Relaxed structures: I4/mmm In(101) on P4/nmm Bi2OS2(001)

5 cells of In(101) on 3 of Bi2OS2(001), with [1-3-1] along [110]; the film is strained by +0.9% and −2.6% in the plane and +1.7% along its normal. The learned potential PET-MAD placed the film on the substrate, for up to three pairs of terminations. DFT then relaxed up to 6 Å on each side of the interface, with the rest of the substrate held and the rest of the film rigid, and the same atoms of each slab alone.

The interface (Bi24In25O12S24), relaxed in r2SCAN+rVV10:
85
Lattice="3.9508 3.9508 0 -7.9017 3.9508 0 0 0 51.84" pbc="T T F"
S -3.947 1.98 6.549
S 0.004 1.98 6.549
S -3.947 5.93 6.549
Bi -5.934 3.952 6.892
Bi -1.984 3.952 6.892
Bi 1.967 3.952 6.892
S -5.926 3.952 9.378
S -1.975 3.952 9.378
S 1.976 3.952 9.378
Bi -3.951 1.975 10.712
Bi 0 1.975 10.712
Bi -3.951 5.926 10.712
O 0 0 11.967
O -1.975 1.975 11.967
O 1.975 1.975 11.967
O -3.951 3.951 11.967
O 0 3.951 11.967
O -1.975 5.926 11.967
Bi -5.926 3.951 13.222
Bi -1.975 3.951 13.222
Bi 1.975 3.951 13.222
S -3.951 1.975 14.573
S 0 1.975 14.573
S -3.951 5.926 14.573
Bi -3.951 1.975 17.077
Bi 0 1.975 17.077
Bi -3.951 5.926 17.077
S -5.926 3.951 17.438
S -1.975 3.951 17.438
S 1.975 3.951 17.438
S -3.951 1.975 20.416
S 0 1.975 20.416
S -3.951 5.926 20.416
Bi -5.926 3.951 20.777
Bi -1.975 3.951 20.777
Bi 1.975 3.951 20.777
S -5.926 3.951 23.281
S -1.975 3.951 23.281
S 1.975 3.951 23.281
Bi -3.951 1.975 24.632
Bi 0 1.975 24.632
Bi -3.951 5.926 24.632
O 0 0 25.887
O -1.975 1.975 25.887
O 1.975 1.975 25.887
O -3.951 3.951 25.887
O 0 3.951 25.887
O -1.975 5.926 25.887
Bi -5.926 3.951 27.142
Bi -1.975 3.951 27.142
Bi 1.975 3.951 27.142
S -0.003 1.973 28.501
S -3.948 5.92 28.485
S -0.004 5.927 28.48
Bi 0.003 1.968 31.021
Bi -3.972 5.94 30.983
Bi 0.013 5.907 30.972
S 1.965 3.939 31.246
S -5.925 3.932 31.286
S -1.987 3.944 31.296
In -5.506 3.476 34.329
In -2.289 4.229 34.302
In 0.047 1.87 34.541
In 0.841 5.042 34.477
In -4.685 6.59 34.508
In -1.73 2.593 37.167
In 1.468 3.37 37.179
In -7.202 4.132 37.177
In -4.071 4.919 37.167
In -0.946 5.733 37.154
In -1.161 0.862 39.902
In -3.531 3.232 39.902
In -0.371 4.022 39.902
In -5.902 5.603 39.902
In -2.741 6.393 39.902
In 0.179 2.163 42.585
In -5.352 3.743 42.585
In -2.191 4.534 42.585
In 0.97 5.324 42.585
In -4.562 6.904 42.585
In -1.637 2.694 45.317
In 1.523 3.484 45.317
In -7.169 4.275 45.317
In -4.008 5.065 45.317
In -0.847 5.855 45.317

The strained slab of I4/mmm In(101) alone (In25), relaxed in r2SCAN+rVV10:
25
Lattice="3.9508 3.9508 0 -7.9017 3.9508 0 0 0 24" pbc="T T F"
In 0.091 1.934 6.527
In -5.44 3.514 6.527
In -2.279 4.304 6.527
In 0.881 5.094 6.527
In -4.65 6.675 6.527
In -1.671 2.566 9.239
In 1.49 3.357 9.239
In -7.202 4.147 9.239
In -4.042 4.937 9.239
In -0.881 5.727 9.239
In -1.145 0.706 11.98
In -3.516 3.077 11.98
In -0.355 3.867 11.98
In -5.886 5.447 11.98
In -2.725 6.237 11.98
In 0.195 2.008 14.663
In -5.336 3.588 14.663
In -2.175 4.378 14.663
In 0.985 5.168 14.663
In -4.546 6.749 14.663
In -1.622 2.539 17.395
In 1.539 3.329 17.395
In -7.153 4.119 17.395
In -3.992 4.91 17.395
In -0.832 5.7 17.395
